Relaxed structures: P63/mmc Mg(0001) on P-3m1 SrZn2P2(0001)

7 cells of Mg(0001) on 4 of SrZn2P2(0001), with [41-50] along [11-20]; the film is strained by −2.1% and −2.1% in the plane and +1.1% along its normal. The learned potential PET-MAD placed the film on the substrate, for up to three pairs of terminations. DFT then relaxed up to 6 Å on each side of the interface, with the rest of the substrate held and the rest of the film rigid, and the same atoms of each slab alone.

The interface (Mg35P32Sr16Zn32), relaxed in r2SCAN+rVV10:
115
Lattice="8.1361 0 0 -4.0681 7.0461 0 0 0 53.76" pbc="T T F"
Zn 2.032 1.176 7.357
Zn 6.1 1.176 7.357
Zn -0.002 4.699 7.357
Zn 4.066 4.699 7.357
P -0.003 2.349 7.705
P 4.065 2.349 7.705
P -2.037 5.872 7.705
P 2.031 5.872 7.705
Sr 4.066 0.001 9.771
Sr 8.134 0.001 9.771
Sr 2.032 3.524 9.771
Sr 6.1 3.524 9.771
P 2.033 1.174 11.706
P 6.101 1.174 11.706
P -0.001 4.697 11.706
P 4.067 4.697 11.706
Zn 0 2.349 12.37
Zn 4.068 2.349 12.37
Zn -2.034 5.872 12.37
Zn 2.034 5.872 12.37
Zn 2.034 1.174 14.213
Zn 6.102 1.174 14.213
Zn 0 4.697 14.213
Zn 4.068 4.697 14.213
P 0 2.349 14.88
P 4.068 2.349 14.88
P -2.034 5.872 14.88
P 2.034 5.872 14.88
Sr 0 0 16.831
Sr 4.068 0 16.831
Sr -2.034 3.523 16.831
Sr 2.034 3.523 16.831
P 2.034 1.174 18.782
P 6.102 1.174 18.782
P 0 4.697 18.782
P 4.068 4.697 18.782
Zn 0 2.349 19.449
Zn 4.068 2.349 19.449
Zn -2.034 5.872 19.449
Zn 2.034 5.872 19.449
Zn 2.034 1.174 21.292
Zn 6.102 1.174 21.292
Zn 0 4.697 21.292
Zn 4.068 4.697 21.292
P 0 2.349 21.959
P 4.068 2.349 21.959
P -2.034 5.872 21.959
P 2.034 5.872 21.959
Sr 0 0 23.91
Sr 4.068 0 23.91
Sr -2.034 3.523 23.91
Sr 2.034 3.523 23.91
P 2.034 1.174 25.861
P 6.102 1.174 25.861
P 0 4.697 25.861
P 4.068 4.697 25.861
Zn 0 2.349 26.528
Zn 4.068 2.349 26.528
Zn -2.034 5.872 26.528
Zn 2.034 5.872 26.528
Zn 2.034 1.174 28.371
Zn 6.102 1.174 28.371
Zn 0 4.697 28.371
Zn 4.068 4.697 28.371
P 0.003 2.344 29.038
P 4.072 2.348 29.025
P -2.033 5.872 29.037
P 2.042 5.871 29.037
Sr 0 0 31.012
Sr 4.073 0.015 30.96
Sr 2.046 3.514 30.965
Sr 6.088 3.523 30.967
P -0.003 4.703 32.847
P 2.028 1.176 33.015
P 6.1 1.187 33.017
P 4.058 4.707 33.054
Zn 4.059 2.347 33.522
Zn 0.011 2.398 33.624
Zn -1.988 5.849 33.626
Zn 1.984 5.868 33.616
Mg 0.016 4.693 35.532
Mg 4.781 0.647 35.629
Mg 2.273 2.571 35.671
Mg 5.206 3.767 35.663
Mg -0.564 1.681 36.208
Mg 2.913 5.659 36.176
Mg -2.278 6.683 36.208
Mg 4.08 2.326 38.485
Mg -1.186 3.38 38.622
Mg 1.708 4.285 38.603
Mg 6.39 0.337 38.672
Mg 1.195 1.318 38.671
Mg 4.636 5.307 38.661
Mg -0.515 6.347 38.657
Mg 4.669 0.663 41.252
Mg -0.561 1.67 41.252
Mg 2.345 2.677 41.252
Mg 5.25 3.683 41.252
Mg 0.02 4.69 41.252
Mg 2.926 5.696 41.252
Mg -2.305 6.703 41.252
Mg 6.415 0.327 43.872
Mg 1.185 1.333 43.872
Mg 4.09 2.34 43.872
Mg -1.14 3.346 43.872
Mg 1.766 4.353 43.872
Mg 4.672 5.36 43.872
Mg -0.559 6.366 43.872
Mg 4.67 0.663 46.514
Mg -0.561 1.67 46.514
Mg 2.345 2.677 46.514
Mg 5.251 3.683 46.514
Mg 0.021 4.69 46.514
Mg 2.926 5.696 46.514
Mg -2.304 6.703 46.514

The strained slab of P63/mmc Mg(0001) alone (Mg35), relaxed in r2SCAN+rVV10:
35
Lattice="8.1361 0 0 -4.0681 7.0461 0 0 0 24" pbc="T T F"
Mg 4.691 0.632 6.708
Mg -0.54 1.639 6.709
Mg 2.366 2.645 6.71
Mg 5.272 3.652 6.709
Mg 0.041 4.658 6.708
Mg 2.947 5.665 6.711
Mg -2.284 6.672 6.709
Mg 6.405 0.315 9.391
Mg 1.175 1.322 9.391
Mg 4.08 2.329 9.391
Mg -1.15 3.335 9.391
Mg 1.756 4.342 9.391
Mg 4.662 5.348 9.391
Mg -0.569 6.355 9.391
Mg 4.68 0.648 11.998
Mg -0.55 1.655 11.998
Mg 2.355 2.661 11.998
Mg 5.261 3.668 11.998
Mg 0.031 4.674 11.998
Mg 2.937 5.681 11.998
Mg -2.294 6.687 11.998
Mg 6.426 0.311 14.618
Mg 1.196 1.318 14.618
Mg 4.101 2.324 14.618
Mg -1.129 3.331 14.618
Mg 1.777 4.338 14.618
Mg 4.683 5.344 14.618
Mg -0.548 6.351 14.618
Mg 4.681 0.648 17.26
Mg -0.55 1.655 17.26
Mg 2.356 2.661 17.26
Mg 5.262 3.668 17.26
Mg 0.031 4.674 17.26
Mg 2.937 5.681 17.26
Mg -2.293 6.688 17.26
